Relaxed structures from a DFT study of an As dangling bond (backed by one Al, one Ga and one In) near the interface of Al2O3 on As-terminated In0.5Ga0.5As(001)

They can include metastable forms and reference structures, such as a clean host or a free molecule. Learned potentials proposed many of the starting structures, and made any amorphous part.

A reaction's end (Al58As56FGa24H5In24O81), relaxed in r2SCAN:
249
Lattice="11.849 0 0 0 11.7451 0 -0.5169 -0.4714 31.2563" pbc="T T T"
As 0.978 0.74 0.234
As 7.933 2.042 0.262
As 4.012 4.128 0.311
As 8.124 7.707 0.261
As 10.639 4.76 0.392
As 0.695 6.393 0.51
H 5.168 5.128 0.641
As 3.496 9.393 0.632
As 9.625 9.649 0.663
In 11.766 2.693 1.59
In 5.799 8.709 1.568
Ga 2.663 11.452 1.636
Ga 8.529 11.696 1.762
In 5.778 2.726 1.869
Ga 9.01 5.876 1.855
In 11.721 8.517 1.893
Ga 2.604 5.487 1.952
As 4.098 1.171 3.15
As 10.081 1.314 3.147
As 4.178 7.073 3.118
As 7.413 4.346 3.154
As 7.267 10.116 3.243
As 1.399 10.071 3.305
As 1.35 4 3.387
As 10.135 7.218 3.52
Ga 8.704 2.769 4.621
Ga 2.809 8.545 4.646
Ga 2.839 2.644 4.746
In 5.712 5.656 4.692
In 5.668 11.543 4.737
In 11.592 11.539 4.693
In 11.691 5.59 4.831
Ga 8.658 8.681 4.788
As 7.327 1.3 6.117
As 1.412 1.209 6.174
As 4.171 4.152 6.188
As 10.017 4.161 6.213
As 1.46 7.126 6.18
As 7.28 7.162 6.177
As 4.111 10.029 6.179
As 10.037 10.114 6.229
In 11.679 2.71 7.639
Ga 2.796 5.645 7.624
Ga 8.66 5.693 7.631
In 11.673 8.598 7.638
Ga 8.673 11.599 7.632
In 5.764 2.716 7.674
In 5.722 8.62 7.687
Ga 2.76 11.499 7.652
As 4.139 1.239 9.113
As 10.057 1.273 9.1
As 1.41 4.215 9.09
As 7.319 4.24 9.127
As 4.125 7.111 9.103
As 10.038 7.149 9.101
As 1.403 10.063 9.134
As 7.329 10.128 9.108
Ga 2.779 2.749 10.544
Ga 8.72 2.772 10.54
In 5.697 5.681 10.613
In 11.622 5.654 10.562
Ga 2.767 8.561 10.57
Ga 8.691 8.661 10.572
In 5.753 11.563 10.627
In 11.653 11.559 10.576
As 1.382 1.339 12.006
As 7.362 1.366 12.034
As 1.356 7.12 12.024
As 7.3 7.187 12.023
As 4.174 10.004 12.01
As 4.114 4.187 12.078
As 10.071 4.163 12.063
As 10.068 10.118 12.061
Ga 2.789 -0.196 13.316
Ga 8.657 5.676 13.412
Ga 8.758 -0.053 13.492
Ga 2.667 5.626 13.499
In -0.191 8.617 13.521
In -0.167 2.752 13.617
In 5.796 2.804 13.575
In 5.75 8.606 13.616
As 4.133 1.214 14.796
As 1.415 10.222 14.827
As 3.998 7.081 14.942
As 9.961 7.111 14.878
As 7.409 10.248 14.9
As 7.315 4.396 15.061
As 10.12 1.31 15.157
As 1.382 4.215 15.155
Ga 2.843 8.834 16.275
Ga 8.778 8.756 16.318
In 5.621 -0.225 16.378
Ga 2.78 2.492 16.418
Ga 8.694 2.91 16.469
In 11.522 5.766 16.485
In 5.517 5.699 16.585
In -0.096 11.488 16.631
As 0.747 7.954 17.508
As 6.575 7.961 17.504
H 8.413 0.315 17.746
As 2.118 0.557 17.789
As 7.309 1.356 17.77
As 4.558 3.498 17.758
As 10.631 9.439 17.934
As 4.653 9.582 17.863
As 9.97 4.521 18.244
H 1.068 7.657 18.96
Al 3.007 3.99 19.425
O 9.631 -0.205 19.728
O 1.406 4.707 19.731
Al -0.167 3.792 19.85
O 6.882 5.928 19.819
O 0.002 2.008 19.942
Al 6.923 7.884 19.895
Al 8.634 5.744 19.969
Al 1.578 1.105 20.065
Al 7.471 1.783 20.191
O 6.954 9.663 20.154
O 4.552 0.408 20.294
O 8.772 7.523 20.394
Al 10.414 1.095 20.487
O 9.138 2.373 20.516
O 3.824 5.208 20.536
Al 8.351 10.709 20.496
O 2.747 2.536 20.615
Al 5.651 10.875 20.612
Al 4.504 2.023 20.737
O 6.112 2.843 20.7
Al 5.477 5.791 20.866
O 7.152 0.205 20.955
Al 2.132 5.888 21.014
O 5.457 7.562 21.065
O 1.143 -0.055 21.277
O 2.635 7.568 21.369
O 11.152 3.903 21.582
O 8.75 5.002 21.602
O 0.384 6.438 21.567
Al 9.855 8.29 21.642
O -0.298 8.953 21.807
O 9.135 9.915 21.869
Al 9.34 3.365 22.011
Al 4.142 8.375 21.974
O 4.749 10.088 21.99
O 10.51 0.79 22.268
Al 1.082 7.91 22.34
O 6.244 5.18 22.396
Al 0.657 10.458 22.35
O 4.414 2.72 22.475
Al 6.183 3.378 22.452
O 1.991 4.822 22.483
O 7.802 2.603 22.644
Al 0.187 5.041 22.608
Al 2.724 3.265 22.76
Al 7.934 5.949 22.915
O 9.319 7.204 22.976
O 1.955 9.454 22.982
Al 9.745 10.907 23.201
Al 11.422 1.898 23.325
O 1.247 2.484 23.305
Al 4.806 11.036 23.55
O 5.898 0.805 23.723
O 10.104 3.046 23.672
O 4.106 7.766 23.678
O 11.42 10.768 23.805
O 8.492 0.086 24.01
Al 7.476 1.537 24.019
O 1.208 7.378 24.045
O 3.542 0.568 24.095
O 7.112 7.133 24.18
O 6.12 3.195 24.304
O 11.438 5.217 24.296
O 6.156 10.079 24.339
Al 4.645 1.989 24.431
O 8.311 4.907 24.392
Al 2.59 8.626 24.509
O 9.076 9.493 24.51
O 3.24 3.346 24.61
Al 8.833 7.771 24.604
Al 5.414 7.234 24.73
O 3.781 10.019 24.812
Al 9.959 4.336 24.899
Al 7.737 10.501 24.944
O -0.027 1.435 24.997
Al 6.681 4.657 25.115
Al 1.527 2.428 25.21
O 5.131 5.535 25.233
Al 0.791 6.163 25.27
Al -0.129 -0.249 25.387
Al 3.031 -0.254 25.647
O 7.892 1.701 25.826
Al 3.612 4.679 25.791
O 2.441 5.926 25.842
O 9.594 7.02 25.946
O 1.364 10.79 25.924
Al 5.342 9.902 25.952
O 2.474 1.34 26.266
O 4.956 1.995 26.255
O 0.975 3.695 26.256
O 5.378 8.151 26.252
O 2.234 8.493 26.259
O 9.861 3.497 26.45
O 10.33 0.078 26.485
Al 9.531 1.705 26.604
O 7.134 10.297 26.577
Al 6.556 2.358 26.8
O 6.798 4.125 26.765
O 0.319 6.747 26.889
O 4.424 11.14 26.855
Al 10.605 7.585 27.244
O 11.163 9.284 27.262
Al 1.156 9.599 27.326
O 3.528 3.897 27.427
Al 2.175 7.04 27.37
Al 3.509 2.078 27.521
Al 1.133 3.68 27.986
O 3.863 6.542 27.96
Al 5.23 7.649 27.966
Al 10.639 10.858 27.993
Al 7.709 10.05 28.242
Al 9.71 3.744 28.313
O 9.373 1.969 28.373
Al 6.752 4.871 28.365
O 6.596 6.611 28.403
O 8.422 8.492 28.368
O 0.484 11.155 28.375
O 6.887 2.107 28.485
O 1.867 2.146 28.61
O 1.821 8.465 28.617
Al 4.762 11.256 28.618
O -0.47 4.146 28.677
O 1.744 5.307 28.727
O 9.06 11.148 28.724
O 8.47 4.947 28.759
O 10.372 6.785 28.836
O 4.724 9.161 28.751
O 4.461 1.364 28.875
Al 3.651 5.015 28.913
O 6.556 11.212 28.979
Al 8.449 6.883 29.088
Al 7.988 0.84 29.215
O 2.999 11.054 29.171
Al 1.58 0.479 29.345
O 5.385 4.174 29.253
Al -0.041 5.766 29.343
Al 3.094 9.292 29.567
Al 5.611 2.406 29.748
F 4.023 6.265 30.388
H 9.509 9.409 30.486
H 4.182 5.639 31.155

A reaction's end (Al58As56FGa24H5In24O81), relaxed in r2SCAN:
249
Lattice="11.849 0 0 0 11.7451 0 -0.5169 -0.4714 31.2563" pbc="T T T"
As 3.635 3.562 0.189
As 7.923 1.992 0.293
H 5.889 5.705 0.298
As 8.192 7.707 0.27
As 2.018 1.656 0.394
As 10.662 4.742 0.391
As 0.739 6.359 0.463
As 3.566 9.46 0.631
As 9.678 9.646 0.642
H 6.44 5.477 0.747
In 5.855 8.62 1.506
Ga 8.507 11.676 1.719
In 5.704 2.816 1.786
In 11.772 2.795 1.752
Ga 2.72 5.364 1.762
Ga 3.005 11.541 1.754
Ga 9.065 5.876 1.877
In 11.795 8.496 1.851
As 4.227 7.004 3.008
As 10.134 1.23 3.115
As 7.448 4.319 3.123
As 1.472 10.132 3.204
As 7.305 10.067 3.214
As 4.31 1.201 3.317
As 1.468 4.073 3.424
As 10.219 7.228 3.515
Ga 2.876 8.535 4.535
Ga 8.769 2.76 4.574
In 5.769 5.661 4.655
In 11.678 11.516 4.695
Ga 2.9 2.647 4.78
Ga 8.719 8.682 4.765
In 5.827 11.484 4.824
In 11.766 5.62 4.855
As 7.443 1.308 6.138
As 4.157 9.992 6.148
As 1.463 1.208 6.181
As 4.239 4.174 6.189
As 10.073 4.157 6.181
As 1.54 7.174 6.157
As 7.334 7.16 6.153
As 10.098 10.109 6.22
In -0.126 2.713 7.633
Ga 2.859 5.669 7.609
Ga 8.71 5.687 7.607
In -0.116 8.605 7.635
Ga 2.82 11.482 7.634
Ga 8.763 11.6 7.648
In 5.829 2.72 7.662
In 5.772 8.604 7.675
As 4.196 1.235 9.091
As 10.123 1.279 9.118
As 1.46 4.23 9.066
As 7.376 4.242 9.121
As 4.179 7.113 9.111
As 10.089 7.145 9.081
As 1.459 10.066 9.134
As 7.38 10.127 9.09
Ga 2.826 2.752 10.52
Ga 8.766 2.773 10.543
In 5.747 5.674 10.612
In 11.667 5.652 10.551
Ga 2.815 8.563 10.571
Ga 8.737 8.656 10.556
In -0.136 11.558 10.587
In 5.803 11.56 10.614
As 1.433 1.351 12.002
As 7.4 1.366 12.03
As 1.395 7.121 12.018
As 7.345 7.19 12.016
As 4.219 10.011 12.006
As 4.152 4.183 12.069
As 10.114 4.17 12.062
As 10.108 10.117 12.052
Ga 2.831 -0.191 13.313
Ga 8.694 5.679 13.412
Ga 8.795 -0.055 13.487
Ga 2.702 5.624 13.492
In -0.156 8.615 13.517
In -0.131 2.753 13.615
In 5.827 2.8 13.571
In 5.79 8.605 13.611
As 4.162 1.218 14.802
As 1.447 10.227 14.817
As 4.031 7.082 14.932
As 9.994 7.114 14.88
As 7.444 10.249 14.897
As 7.339 4.399 15.055
As 10.148 1.315 15.153
As 1.411 4.219 15.155
Ga 2.869 8.834 16.263
Ga 8.809 8.758 16.32
In 5.652 -0.226 16.375
Ga 2.8 2.492 16.421
Ga 8.714 2.916 16.468
In 11.545 5.763 16.493
In 5.54 5.7 16.586
In -0.07 11.489 16.623
As 0.778 7.953 17.503
As 6.598 7.964 17.502
H 8.431 0.326 17.755
As 2.131 0.562 17.799
As 7.323 1.363 17.768
As 4.564 3.505 17.769
As 10.664 9.441 17.934
As 4.673 9.584 17.855
As 9.967 4.525 18.242
H 1.11 7.668 18.954
Al 2.993 3.99 19.423
O 9.612 -0.224 19.732
O 1.388 4.7 19.724
Al -0.182 3.778 19.847
O 6.868 5.928 19.82
O -0.014 1.992 19.947
Al 6.909 7.881 19.899
Al 8.622 5.746 19.975
Al 1.566 1.096 20.077
Al 7.453 1.78 20.193
O 6.933 9.657 20.167
O 4.528 0.407 20.296
O 8.759 7.524 20.397
Al 10.397 1.077 20.49
O 9.124 2.358 20.52
O 3.802 5.212 20.535
Al 8.328 10.705 20.51
O 2.73 2.54 20.624
Al 5.625 10.869 20.612
Al 4.49 2.022 20.738
O 6.096 2.842 20.699
Al 5.459 5.789 20.864
O 7.126 0.203 20.953
Al 2.106 5.893 21.005
O 5.436 7.559 21.061
O 1.134 -0.064 21.291
O 2.611 7.573 21.37
O 0.356 6.446 21.547
O 11.127 3.902 21.571
O 8.729 5 21.608
Al 9.832 8.292 21.653
O -0.326 8.957 21.824
O 9.11 9.916 21.884
Al 9.318 3.359 22.007
Al 4.123 8.366 21.976
O 4.717 10.082 21.988
O 10.5 0.761 22.27
Al 1.056 7.908 22.345
O 6.221 5.178 22.392
Al 0.63 10.458 22.372
O 4.397 2.719 22.475
Al 6.165 3.38 22.453
O 1.957 4.827 22.471
O 7.779 2.598 22.645
Al 0.152 5.052 22.591
Al 2.703 3.273 22.736
Al 7.909 5.945 22.924
O 9.293 7.206 22.983
O 1.917 9.444 23.009
Al 9.721 10.9 23.226
Al 11.405 1.884 23.316
O 1.227 2.484 23.279
Al 4.767 11.03 23.549
O 5.866 0.798 23.733
O 10.081 3.026 23.662
O 4.086 7.754 23.679
O 11.401 10.763 23.843
O 8.468 0.102 24.023
Al 7.436 1.547 24.034
O 1.193 7.34 24.036
O 3.511 0.559 24.086
O 7.084 7.138 24.166
O 6.106 3.187 24.305
O 11.384 5.224 24.27
O 6.118 10.071 24.334
Al 4.611 1.991 24.427
O 8.285 4.901 24.404
Al 2.564 8.588 24.519
O 9.039 9.509 24.509
O 3.217 3.364 24.593
Al 8.789 7.787 24.6
Al 5.394 7.221 24.732
O 3.732 10.008 24.816
Al 9.935 4.312 24.887
Al 7.693 10.515 24.941
O -0.033 1.435 24.986
Al 6.665 4.635 25.145
Al 1.504 2.452 25.17
O 5.121 5.524 25.244
Al 0.772 6.113 25.262
Al -0.154 -0.234 25.418
Al 2.998 -0.251 25.649
Al 3.592 4.686 25.8
O 2.436 5.947 25.837
O 7.83 1.686 25.857
Al 5.306 9.89 25.945
O 9.516 7.062 25.966
O 1.32 10.836 26.054
O 2.453 1.368 26.219
O 0.93 3.765 26.164
O 4.912 2.031 26.255
O 5.358 8.139 26.251
O 2.19 8.489 26.273
O 9.82 3.481 26.442
O 10.311 0.101 26.515
Al 9.466 1.7 26.626
O 7.094 10.299 26.573
Al 6.504 2.352 26.845
O 6.768 4.114 26.8
O 0.265 6.765 26.839
O 4.409 11.157 26.821
Al 10.572 7.603 27.227
O 11.138 9.313 27.301
Al 1.13 9.56 27.348
O 3.451 3.929 27.443
Al 2.13 7.005 27.388
Al 3.458 2.115 27.49
Al 1.096 3.735 27.903
O 3.832 6.566 27.989
Al 5.206 7.642 27.97
Al 10.579 10.88 28.031
Al 7.648 10.06 28.246
Al 9.661 3.747 28.308
O 9.287 1.983 28.384
Al 6.69 4.841 28.418
O 6.556 6.59 28.433
O 8.347 8.502 28.39
O 6.787 2.111 28.541
O 1.778 2.168 28.495
O 11.335 4.15 28.637
O 1.652 5.376 28.621
O 1.767 8.443 28.64
O 0.341 11.215 28.605
Al 4.709 11.245 28.583
O 4.695 9.174 28.721
O 8.99 11.162 28.734
O 4.364 1.337 28.843
O 8.423 4.936 28.786
O 10.327 6.793 28.813
Al 3.596 5.077 28.992
O 6.491 11.222 28.973
Al 8.404 6.878 29.07
O 2.92 11.016 29.073
Al 7.903 0.847 29.236
Al 1.598 0.531 29.275
O 5.299 4.149 29.273
Al -0.083 5.774 29.302
Al 3.069 9.271 29.545
Al 5.454 2.398 29.782
F 3.615 5.854 30.51
H 9.551 9.395 30.458

A reaction's end (Al58As56FGa24H5In24O81), relaxed in r2SCAN:
249
Lattice="11.849 0 0 0 11.7451 0 -0.5169 -0.4714 31.2563" pbc="T T T"
H 3.378 10.104 0.148
As 7.869 2.015 0.227
As 4.141 4.711 0.209
As 1.897 1.727 0.29
H 5.196 5.814 0.31
As 8.101 7.77 0.268
As 10.649 4.927 0.417
As 0.691 6.55 0.423
As 4.684 10.909 0.404
As 9.579 9.729 0.617
In 11.774 2.845 1.576
In 5.812 8.821 1.559
In 5.77 3.093 1.682
Ga 8.49 0.024 1.755
Ga 2.924 0.233 1.828
Ga 2.601 5.724 1.84
In 11.736 8.684 1.814
Ga 9.051 6.059 1.894
As 4.135 7.331 3.036
As 10.102 1.422 3.073
As 7.46 4.53 3.11
As 1.552 10.279 3.096
As 4.317 1.597 3.309
As 1.423 4.204 3.332
As 7.308 10.21 3.28
As 10.228 7.414 3.521
In 11.727 -0.033 4.574
Ga 8.762 2.934 4.571
In 5.769 5.92 4.591
Ga 2.855 8.792 4.611
In 5.8 0.001 4.755
Ga 2.904 2.952 4.797
In -0.062 5.77 4.804
Ga 8.762 8.881 4.805
As 1.484 1.4 6.122
As 7.442 1.488 6.13
As 7.352 7.344 6.144
As 4.173 10.242 6.145
As 10.085 4.332 6.159
As 4.264 4.444 6.181
As 1.532 7.336 6.151
As 10.179 10.32 6.189
Ga 2.811 -0.059 7.627
Ga 8.789 0.024 7.618
In -0.123 2.865 7.6
In 5.824 2.913 7.632
Ga 8.712 5.841 7.595
Ga 2.86 5.868 7.625
In -0.108 8.77 7.629
In 5.775 8.795 7.649
As 1.47 4.375 9.045
As 4.205 1.414 9.073
As 10.138 1.433 9.106
As 7.386 4.391 9.115
As 4.198 7.295 9.107
As 10.096 7.296 9.064
As 1.474 10.228 9.121
As 7.411 10.281 9.065
Ga 2.826 2.897 10.516
Ga 8.769 2.907 10.538
In 11.667 5.784 10.531
Ga 8.744 8.789 10.548
In -0.139 -0.054 10.579
In 5.811 -0.04 10.58
In 5.75 5.818 10.601
Ga 2.822 8.72 10.568
As 1.443 1.471 11.994
As 7.412 1.48 12.023
As 1.404 7.245 11.997
As 7.362 7.308 12.012
As 4.243 10.145 11.991
As 10.122 10.229 12.05
As 4.164 4.311 12.061
As 10.124 4.294 12.053
Ga 2.836 -0.084 13.302
Ga 8.696 5.78 13.417
Ga 8.795 0.038 13.485
Ga 2.701 5.739 13.479
In -0.155 8.705 13.519
In -0.133 2.857 13.605
In 5.825 2.898 13.563
In 5.796 8.71 13.597
As 4.172 1.3 14.797
As 1.472 10.306 14.809
As 4.045 7.177 14.92
As 10.008 7.192 14.896
As 7.454 10.325 14.902
As 10.158 1.394 15.14
As 1.42 4.31 15.142
As 7.35 4.473 15.056
Ga 8.819 8.832 16.336
Ga 2.88 8.902 16.274
In 5.652 -0.161 16.373
Ga 2.807 2.578 16.405
Ga 8.719 2.97 16.468
In 11.549 5.816 16.511
In -0.061 -0.192 16.603
In 5.531 5.76 16.571
As 0.794 8.012 17.501
As 6.616 7.994 17.517
H 8.442 0.36 17.724
As 2.141 0.63 17.779
As 7.335 1.398 17.756
As 4.575 3.557 17.754
As 10.688 9.509 17.943
As 4.71 9.632 17.87
As 9.994 4.498 18.239
H 1.141 7.748 18.952
Al 2.988 3.907 19.438
O 1.379 4.609 19.748
O 9.552 11.442 19.741
O 6.854 5.849 19.817
Al -0.188 3.682 19.856
Al 6.894 7.79 19.917
O -0.031 1.891 19.969
Al 8.611 5.661 19.973
Al 1.559 1.004 20.09
Al 7.431 1.702 20.192
O 6.906 9.55 20.227
O 4.453 0.294 20.328
O 8.756 7.432 20.397
Al 10.37 0.98 20.497
O 9.11 2.273 20.515
Al 8.286 10.617 20.538
O 3.786 5.109 20.577
Al 5.567 10.754 20.601
O 2.721 2.458 20.659
O 6.051 2.742 20.706
Al 4.463 1.899 20.791
O 7.069 0.119 20.921
Al 5.446 5.686 20.872
Al 2.091 5.789 21.044
O 5.416 7.452 21.081
O 1.141 -0.19 21.282
O 2.591 7.464 21.42
O 11.105 3.813 21.573
O 8.706 4.899 21.599
O 0.343 6.342 21.594
Al 9.826 8.187 21.66
O -0.331 8.842 21.861
O 9.106 9.811 21.884
Al 9.305 3.263 22.005
Al 4.108 8.246 22.018
O 4.685 9.964 22.005
O 10.485 0.651 22.271
O 6.209 5.068 22.4
Al 1.042 7.786 22.422
Al 0.641 10.344 22.386
O 4.38 2.589 22.511
Al 6.144 3.271 22.463
O 1.934 4.705 22.498
O 7.759 2.485 22.627
Al 0.133 4.938 22.614
Al 2.675 3.145 22.734
Al 7.896 5.838 22.923
O 9.275 7.096 22.982
O 1.893 9.32 23.078
Al 9.722 10.773 23.234
Al 11.38 1.756 23.34
O 1.206 2.346 23.292
Al 4.753 10.891 23.574
O 5.854 0.667 23.728
O 10.063 2.911 23.657
O 4.073 7.633 23.719
O 11.403 10.674 23.844
O 8.44 -0.046 23.991
Al 7.432 1.407 23.998
O 3.5 0.416 24.106
O 1.194 7.196 24.114
O 7.077 7.011 24.196
O 6.092 3.065 24.311
O 11.384 5.09 24.295
Al 4.591 1.853 24.421
O 8.28 4.781 24.385
O 6.095 9.929 24.361
O 9.035 9.382 24.523
O 3.191 3.238 24.598
Al 8.792 7.659 24.611
Al 2.546 8.465 24.6
Al 5.385 7.106 24.763
Al 9.921 4.198 24.886
O 3.728 9.877 24.864
Al 7.676 10.381 24.944
O -0.066 1.333 25.025
Al 6.661 4.524 25.124
Al 1.491 2.337 25.183
O 5.116 5.399 25.262
Al 0.796 5.918 25.325
Al -0.147 -0.357 25.433
Al 2.994 -0.386 25.687
O 7.853 1.567 25.8
Al 3.595 4.54 25.804
O 2.473 5.831 25.91
O 9.543 6.911 25.952
Al 5.287 9.77 25.997
O 1.319 10.703 26.062
O 2.432 1.242 26.217
O 4.895 1.879 26.246
O 0.937 3.675 26.176
O 5.337 8.002 26.294
O 9.823 3.357 26.434
O 2.204 8.377 26.368
O 10.276 -0.053 26.485
Al 9.474 1.568 26.601
O 7.077 10.186 26.58
Al 6.506 2.216 26.756
O 6.795 3.978 26.767
O 0.273 6.565 26.909
O 4.388 11.029 26.893
Al 10.593 7.465 27.216
O 11.145 9.161 27.283
O 3.468 3.749 27.431
Al 3.445 1.928 27.509
Al 2.119 6.886 27.453
Al 1.162 9.516 27.477
Al 1.06 3.57 27.93
Al 5.199 7.484 28.009
Al 10.532 10.705 27.985
O 3.827 6.391 28.143
Al 9.653 3.615 28.284
Al 7.608 9.927 28.253
O 6.793 1.891 28.424
O 9.292 1.851 28.365
Al 6.719 4.71 28.375
O 6.567 6.45 28.438
O 8.324 8.38 28.375
O 1.758 2.01 28.493
O 0.286 11.053 28.554
O 11.313 4.025 28.655
O 1.665 5.176 28.683
O 1.686 8.258 28.712
O 4.687 9.019 28.73
Al 4.639 11.031 28.708
O 8.967 11.027 28.711
O 8.43 4.802 28.783
O 10.294 6.678 28.803
O 4.313 1.182 28.917
Al 3.573 4.804 28.952
O 2.765 10.734 28.99
O 6.476 11.07 29.014
Al 8.403 6.769 29.07
Al 7.9 0.695 29.195
O 5.362 3.96 29.208
Al 1.518 0.348 29.313
Al -0.102 5.671 29.279
Al 3.085 8.934 29.606
Al 5.553 2.203 29.689
H 9.447 9.467 30.434
F 3.371 7.572 30.627

A reaction's end (Al58As56FGa24H5In24O81), relaxed in r2SCAN:
249
Lattice="11.849 0 0 0 11.7451 0 -0.5169 -0.4714 31.2563" pbc="T T T"
H 3.408 10.087 0.15
As 7.902 2.034 0.221
As 4.133 4.717 0.212
As 1.032 0.78 0.304
H 5.21 5.782 0.312
As 8.113 7.784 0.273
As 10.704 4.97 0.428
As 0.73 6.61 0.446
As 4.682 10.932 0.419
As 9.604 9.745 0.623
In -0.001 2.858 1.539
In 5.839 8.857 1.582
In 5.798 3.089 1.678
Ga 8.546 0.055 1.764
Ga 2.846 0.192 1.788
In 11.756 8.736 1.837
Ga 2.631 5.779 1.858
Ga 9.067 6.073 1.897
As 10.135 1.476 3.079
As 7.474 4.534 3.111
As 4.166 7.356 3.06
As 4.251 1.606 3.236
As 1.577 10.25 3.176
As 1.451 4.221 3.314
As 7.337 10.244 3.282
As 10.235 7.434 3.521
In 11.727 -0.02 4.577
Ga 8.768 2.931 4.58
In 5.785 5.919 4.596
In 5.759 0.016 4.705
Ga 2.866 8.773 4.667
Ga 2.907 2.959 4.794
In -0.072 5.766 4.786
Ga 8.766 8.89 4.814
As 1.489 1.409 6.123
As 7.412 1.486 6.107
As 7.359 7.35 6.149
As 10.086 4.335 6.162
As 4.272 4.443 6.179
As 1.527 7.306 6.163
As 4.188 10.252 6.156
As 10.182 10.33 6.192
Ga 2.817 -0.05 7.63
Ga 8.772 0.028 7.604
In -0.119 2.87 7.603
In 5.826 2.913 7.635
Ga 8.719 5.848 7.599
Ga 2.863 5.855 7.634
In -0.105 8.771 7.626
In 5.785 8.802 7.656
As 4.207 1.419 9.079
As 10.129 1.436 9.094
As 1.472 4.371 9.056
As 7.389 4.396 9.113
As 4.2 7.296 9.102
As 10.1 7.302 9.067
As 1.476 10.231 9.116
As 7.415 10.286 9.072
Ga 2.827 2.896 10.525
Ga 8.77 2.91 10.535
In 11.669 5.787 10.533
In -0.145 -0.051 10.569
In 5.812 -0.037 10.584
In 5.751 5.822 10.599
Ga 2.824 8.722 10.564
Ga 8.748 8.793 10.552
As 1.438 1.469 11.992
As 7.414 1.484 12.023
As 1.407 7.248 11.996
As 7.364 7.31 12.011
As 4.243 10.146 11.989
As 4.167 4.315 12.062
As 10.125 4.296 12.051
As 10.125 10.234 12.051
Ga 2.834 -0.085 13.299
Ga 8.697 5.781 13.415
Ga 8.795 0.041 13.486
Ga 2.702 5.742 13.478
In -0.153 8.707 13.518
In -0.134 2.858 13.604
In 5.827 2.901 13.563
In 5.796 8.713 13.596
As 4.172 1.301 14.791
As 1.472 10.306 14.807
As 4.045 7.18 14.917
As 10.008 7.194 14.893
As 7.453 10.328 14.901
As 10.156 1.397 15.14
As 1.419 4.313 15.138
As 7.35 4.476 15.056
Ga 8.818 8.833 16.333
Ga 2.88 8.904 16.273
In 5.648 -0.16 16.372
Ga 2.808 2.581 16.4
Ga 8.717 2.973 16.47
In 11.548 5.818 16.509
In -0.062 -0.19 16.599
In 5.528 5.763 16.567
As 0.793 8.013 17.499
As 6.615 7.994 17.515
H 8.437 0.364 17.728
As 4.575 3.562 17.747
As 2.14 0.632 17.77
As 7.329 1.401 17.758
As 10.686 9.511 17.938
As 4.708 9.632 17.869
As 9.993 4.502 18.239
H 1.138 7.747 18.951
Al 2.989 3.9 19.436
O 1.381 4.606 19.75
O 9.555 11.445 19.741
O 6.851 5.846 19.817
Al -0.19 3.687 19.857
Al 6.892 7.788 19.915
O -0.037 1.898 19.96
Al 8.608 5.658 19.974
Al 1.552 1.01 20.077
Al 7.424 1.703 20.195
O 6.906 9.55 20.223
O 4.454 0.289 20.335
O 8.753 7.43 20.394
Al 10.367 0.987 20.496
O 9.102 2.277 20.519
Al 8.287 10.616 20.531
O 2.719 2.45 20.644
O 3.788 5.102 20.576
Al 5.572 10.754 20.609
O 6.04 2.735 20.716
Al 4.452 1.892 20.805
O 7.072 0.118 20.924
Al 5.444 5.684 20.871
Al 2.096 5.779 21.044
O 5.416 7.451 21.08
O 1.125 -0.182 21.266
O 2.596 7.459 21.406
O 11.106 3.81 21.578
O 8.703 4.897 21.6
O 0.348 6.334 21.594
Al 9.821 8.184 21.657
O -0.332 8.838 21.835
O 9.102 9.808 21.878
Al 9.302 3.262 22.012
Al 4.107 8.248 22.015
O 4.692 9.965 22.013
O 10.475 0.663 22.273
O 6.203 5.065 22.402
Al 1.047 7.794 22.391
Al 0.634 10.345 22.364
O 4.365 2.591 22.521
Al 6.135 3.268 22.47
O 1.94 4.705 22.508
O 7.754 2.488 22.635
Al 0.139 4.932 22.618
Al 2.669 3.147 22.772
Al 7.887 5.833 22.923
O 9.263 7.094 22.982
O 1.904 9.333 23.042
Al 9.713 10.775 23.223
Al 11.376 1.761 23.345
O 1.201 2.345 23.311
Al 4.752 10.895 23.582
O 5.847 0.672 23.726
O 10.065 2.923 23.667
O 4.065 7.635 23.716
O 11.392 10.656 23.819
O 8.433 -0.051 23.99
Al 7.43 1.402 23.998
O 3.495 0.421 24.131
O 1.185 7.234 24.091
O 7.062 6.999 24.203
O 6.079 3.068 24.318
O 11.396 5.094 24.304
Al 4.589 1.853 24.437
O 8.271 4.778 24.386
O 6.097 9.938 24.371
O 9.03 9.372 24.524
O 3.18 3.217 24.626
Al 8.779 7.65 24.614
Al 2.542 8.489 24.58
Al 5.367 7.099 24.768
Al 9.919 4.213 24.896
O 3.734 9.877 24.864
O -0.074 1.305 25.02
Al 7.681 10.377 24.953
Al 6.649 4.531 25.127
Al 1.482 2.298 25.218
O 5.092 5.394 25.271
Al 0.773 5.994 25.302
Al -0.159 11.36 25.412
Al 2.994 11.349 25.701
O 7.851 1.568 25.795
Al 3.572 4.528 25.823
O 2.426 5.797 25.907
O 9.532 6.883 25.947
Al 5.292 9.764 26.005
O 1.32 10.657 25.988
O 0.915 3.583 26.243
O 2.416 1.208 26.279
O 4.891 1.871 26.262
O 5.332 7.996 26.299
O 2.205 8.35 26.345
O 9.813 3.36 26.437
O 10.256 -0.071 26.458
Al 9.478 1.563 26.587
O 7.084 10.173 26.589
Al 6.507 2.217 26.756
O 6.787 3.981 26.77
O 0.254 6.584 26.895
O 4.388 11.012 26.909
Al 10.563 7.45 27.227
O 11.119 9.144 27.258
Al 1.134 9.488 27.421
Al 3.45 1.914 27.545
O 3.458 3.736 27.451
Al 2.096 6.871 27.454
Al 1.052 3.538 27.979
Al 5.185 7.477 28.013
Al 10.539 10.7 27.96
O 3.812 6.379 28.133
Al 9.647 3.603 28.282
Al 7.625 9.909 28.258
O 9.305 1.833 28.354
O 6.811 1.882 28.419
Al 6.714 4.709 28.379
O 8.346 8.359 28.363
O 0.33 11.045 28.428
O 6.558 6.448 28.451
O 1.789 2.003 28.606
O 11.302 3.998 28.692
O 1.643 5.169 28.7
O 1.678 8.272 28.684
O 4.683 9.01 28.743
Al 4.653 11.024 28.727
O 8.984 11.012 28.709
O 8.424 4.788 28.794
O 10.291 6.655 28.815
O 4.342 1.175 28.939
Al 3.56 4.801 28.96
O 2.791 10.748 29.037
O 6.494 11.053 29.023
Al 8.401 6.758 29.088
Al 7.918 0.682 29.191
O 5.364 3.952 29.216
Al 1.505 0.317 29.326
Al -0.127 5.641 29.332
Al 3.067 8.941 29.595
Al 5.584 2.2 29.691
H 9.489 9.476 30.445
F 3.329 7.577 30.618
